Relaxed surfaces of Cr5V4 (I4/mmm)

Miller indices refer to the conventional cell with roughly a = 2.9 Å, c = 26.3 Å. A slab's termination, or an adsorbate's site, needn't be the most stable one. Unless it was free, the lattice is the bulk crystal's, which may come from another functional.

A (001) slab (10 Cr and 8 V atoms), relaxed in RPBE with the first 12 atoms held:
18
Lattice="2.926 0 0 0 2.926 0 0 0 39.4712" pbc="T T F"
V 0 0 11.679
Cr 1.463 1.463 13.189
Cr 0 0 14.562
V 1.463 1.463 16.073
Cr 0 0 17.524
V 1.463 1.463 19
Cr 0 0 20.471
V 1.463 1.463 21.942
Cr 0 0 23.419
V 1.463 1.463 24.87
Cr 0 0 26.381
Cr 1.463 1.463 27.753
Cr 1.463 1.463 7.407
V 0 0 8.731
Cr 1.463 1.463 10.229
V 0 0 29.261
Cr 1.463 1.463 30.763
V 0 0 32.083

A (001) slab with C added as an adsorbate (1 C, 40 Cr and 32 V atoms), relaxed in RPBE with the first 60 atoms held:
73
Lattice="5.852 0 0 0 5.852 0 0 0 39.4712" pbc="T T F"
Cr 1.463 1.463 6.157
Cr 4.389 1.463 6.157
Cr 1.463 4.389 6.157
Cr 4.389 4.389 6.157
V 0 0 7.481
V 2.926 0 7.481
V 0 2.926 7.481
V 2.926 2.926 7.481
Cr 1.463 1.463 8.979
Cr 4.389 1.463 8.979
Cr 1.463 4.389 8.979
Cr 4.389 4.389 8.979
V 0 0 10.429
V 2.926 0 10.429
V 0 2.926 10.429
V 2.926 2.926 10.429
Cr 1.463 1.463 11.939
Cr 4.389 1.463 11.939
Cr 1.463 4.389 11.939
Cr 4.389 4.389 11.939
Cr 0 0 13.312
Cr 2.926 0 13.312
Cr 0 2.926 13.312
Cr 2.926 2.926 13.312
V 1.463 1.463 14.823
V 4.389 1.463 14.823
V 1.463 4.389 14.823
V 4.389 4.389 14.823
Cr 0 0 16.274
Cr 2.926 0 16.274
Cr 0 2.926 16.274
Cr 2.926 2.926 16.274
V 1.463 1.463 17.75
V 4.389 1.463 17.75
V 1.463 4.389 17.75
V 4.389 4.389 17.75
Cr 0 0 19.221
Cr 2.926 0 19.221
Cr 0 2.926 19.221
Cr 2.926 2.926 19.221
V 1.463 1.463 20.692
V 4.389 1.463 20.692
V 1.463 4.389 20.692
V 4.389 4.389 20.692
Cr 0 0 22.169
Cr 2.926 0 22.169
Cr 0 2.926 22.169
Cr 2.926 2.926 22.169
V 1.463 1.463 23.62
V 4.389 1.463 23.62
V 1.463 4.389 23.62
V 4.389 4.389 23.62
Cr 0 0 25.131
Cr 2.926 0 25.131
Cr 0 2.926 25.131
Cr 2.926 2.926 25.131
Cr 1.463 1.463 26.503
Cr 4.389 1.463 26.503
Cr 1.463 4.389 26.503
Cr 4.389 4.389 26.503
V 2.939 2.939 28.016
V 5.839 2.939 28.016
V 2.939 5.839 28.016
V 5.839 5.839 28.016
Cr 1.463 1.463 29.372
Cr 4.389 1.464 29.528
Cr 1.464 4.389 29.528
Cr 4.39 4.39 29.513
V 0.064 0.064 30.895
V 2.864 0.065 30.895
V 0.065 2.864 30.895
V 2.864 2.864 30.895
C 1.463 1.463 31.458

A (001) slab with C added as an adsorbate (1 C, 40 Cr and 32 V atoms), relaxed in RPBE with the first 60 atoms held:
73
Lattice="5.852 0 0 0 5.852 0 0 0 39.4712" pbc="T T F"
V 0 0 6.139
V 2.926 0 6.139
V 0 2.926 6.139
V 2.926 2.926 6.139
Cr 1.463 1.463 7.458
Cr 4.389 1.463 7.458
Cr 1.463 4.389 7.458
Cr 4.389 4.389 7.458
V 0 0 8.96
V 2.926 0 8.96
V 0 2.926 8.96
V 2.926 2.926 8.96
Cr 1.463 1.463 10.468
Cr 4.389 1.463 10.468
Cr 1.463 4.389 10.468
Cr 4.389 4.389 10.468
Cr 0 0 11.841
Cr 2.926 0 11.841
Cr 0 2.926 11.841
Cr 2.926 2.926 11.841
V 1.463 1.463 13.351
V 4.389 1.463 13.351
V 1.463 4.389 13.351
V 4.389 4.389 13.351
Cr 0 0 14.803
Cr 2.926 0 14.803
Cr 0 2.926 14.803
Cr 2.926 2.926 14.803
V 1.463 1.463 16.279
V 4.389 1.463 16.279
V 1.463 4.389 16.279
V 4.389 4.389 16.279
Cr 0 0 17.75
Cr 2.926 0 17.75
Cr 0 2.926 17.75
Cr 2.926 2.926 17.75
V 1.463 1.463 19.221
V 4.389 1.463 19.221
V 1.463 4.389 19.221
V 4.389 4.389 19.221
Cr 0 0 20.697
Cr 2.926 0 20.697
Cr 0 2.926 20.697
Cr 2.926 2.926 20.697
V 1.463 1.463 22.149
V 4.389 1.463 22.149
V 1.463 4.389 22.149
V 4.389 4.389 22.149
Cr 0 0 23.659
Cr 2.926 0 23.659
Cr 0 2.926 23.659
Cr 2.926 2.926 23.659
Cr 1.463 1.463 25.032
Cr 4.389 1.463 25.032
Cr 1.463 4.389 25.032
Cr 4.389 4.389 25.032
V 0 0 26.543
V 2.926 0 26.543
V 0 2.926 26.543
V 2.926 2.926 26.543
Cr 1.48 1.48 28.007
Cr 4.372 1.48 28.007
Cr 1.48 4.372 28.007
Cr 4.372 4.372 28.007
V 0 0 29.345
V 2.926 0 29.512
V 0 2.926 29.512
V 2.926 2.926 29.5
Cr 1.349 1.349 30.907
Cr 4.503 1.349 30.907
Cr 1.349 4.503 30.907
Cr 4.503 4.503 30.907
C 0 0 31.454

A (001) slab (40 Cr and 32 V atoms), relaxed in RPBE with the first 60 atoms held:
72
Lattice="5.852 0 0 0 5.852 0 0 0 39.4712" pbc="T T F"
V 0 0 6.139
V 2.926 0 6.139
V 0 2.926 6.139
V 2.926 2.926 6.139
Cr 1.463 1.463 7.458
Cr 4.389 1.463 7.458
Cr 1.463 4.389 7.458
Cr 4.389 4.389 7.458
V 0 0 8.96
V 2.926 0 8.96
V 0 2.926 8.96
V 2.926 2.926 8.96
Cr 1.463 1.463 10.468
Cr 4.389 1.463 10.468
Cr 1.463 4.389 10.468
Cr 4.389 4.389 10.468
Cr 0 0 11.841
Cr 2.926 0 11.841
Cr 0 2.926 11.841
Cr 2.926 2.926 11.841
V 1.463 1.463 13.351
V 4.389 1.463 13.351
V 1.463 4.389 13.351
V 4.389 4.389 13.351
Cr 0 0 14.803
Cr 2.926 0 14.803
Cr 0 2.926 14.803
Cr 2.926 2.926 14.803
V 1.463 1.463 16.279
V 4.389 1.463 16.279
V 1.463 4.389 16.279
V 4.389 4.389 16.279
Cr 0 0 17.75
Cr 2.926 0 17.75
Cr 0 2.926 17.75
Cr 2.926 2.926 17.75
V 1.463 1.463 19.221
V 4.389 1.463 19.221
V 1.463 4.389 19.221
V 4.389 4.389 19.221
Cr 0 0 20.697
Cr 2.926 0 20.697
Cr 0 2.926 20.697
Cr 2.926 2.926 20.697
V 1.463 1.463 22.149
V 4.389 1.463 22.149
V 1.463 4.389 22.149
V 4.389 4.389 22.149
Cr 0 0 23.659
Cr 2.926 0 23.659
Cr 0 2.926 23.659
Cr 2.926 2.926 23.659
Cr 1.463 1.463 25.032
Cr 4.389 1.463 25.032
Cr 1.463 4.389 25.032
Cr 4.389 4.389 25.032
V 0 0 26.543
V 2.926 0 26.543
V 0 2.926 26.543
V 2.926 2.926 26.543
Cr 1.481 1.481 28.006
Cr 4.371 1.481 28.006
Cr 1.481 4.371 28.006
Cr 4.371 4.371 28.006
V 0 0 29.384
V 2.926 0 29.485
V 0 2.926 29.485
V 2.926 2.926 29.536
Cr 1.307 1.307 30.861
Cr 4.545 1.307 30.861
Cr 1.307 4.545 30.861
Cr 4.545 4.545 30.861

A (001) slab with O added as an adsorbate (40 Cr, 1 O and 32 V atoms), relaxed in RPBE with the first 60 atoms held:
73
Lattice="5.852 0 0 0 5.852 0 0 0 39.4712" pbc="T T F"
Cr 1.463 1.463 6.157
Cr 4.389 1.463 6.157
Cr 1.463 4.389 6.157
Cr 4.389 4.389 6.157
V 0 0 7.481
V 2.926 0 7.481
V 0 2.926 7.481
V 2.926 2.926 7.481
Cr 1.463 1.463 8.979
Cr 4.389 1.463 8.979
Cr 1.463 4.389 8.979
Cr 4.389 4.389 8.979
V 0 0 10.429
V 2.926 0 10.429
V 0 2.926 10.429
V 2.926 2.926 10.429
Cr 1.463 1.463 11.939
Cr 4.389 1.463 11.939
Cr 1.463 4.389 11.939
Cr 4.389 4.389 11.939
Cr 0 0 13.312
Cr 2.926 0 13.312
Cr 0 2.926 13.312
Cr 2.926 2.926 13.312
V 1.463 1.463 14.823
V 4.389 1.463 14.823
V 1.463 4.389 14.823
V 4.389 4.389 14.823
Cr 0 0 16.274
Cr 2.926 0 16.274
Cr 0 2.926 16.274
Cr 2.926 2.926 16.274
V 1.463 1.463 17.75
V 4.389 1.463 17.75
V 1.463 4.389 17.75
V 4.389 4.389 17.75
Cr 0 0 19.221
Cr 2.926 0 19.221
Cr 0 2.926 19.221
Cr 2.926 2.926 19.221
V 1.463 1.463 20.692
V 4.389 1.463 20.692
V 1.463 4.389 20.692
V 4.389 4.389 20.692
Cr 0 0 22.169
Cr 2.926 0 22.169
Cr 0 2.926 22.169
Cr 2.926 2.926 22.169
V 1.463 1.463 23.62
V 4.389 1.463 23.62
V 1.463 4.389 23.62
V 4.389 4.389 23.62
Cr 0 0 25.131
Cr 2.926 0 25.131
Cr 0 2.926 25.131
Cr 2.926 2.926 25.131
Cr 1.463 1.463 26.503
Cr 4.389 1.463 26.503
Cr 1.463 4.389 26.503
Cr 4.389 4.389 26.503
V 2.937 2.937 28.014
V 5.844 2.935 28.013
V 2.935 5.844 28.013
V 5.842 5.842 28.017
Cr 1.465 1.465 29.401
Cr 4.389 1.465 29.519
Cr 1.465 4.389 29.519
Cr 4.391 4.391 29.519
V 0.039 0.039 30.868
V 2.886 0.053 30.864
V 0.053 2.886 30.864
V 2.896 2.896 30.869
O 1.467 1.467 31.476
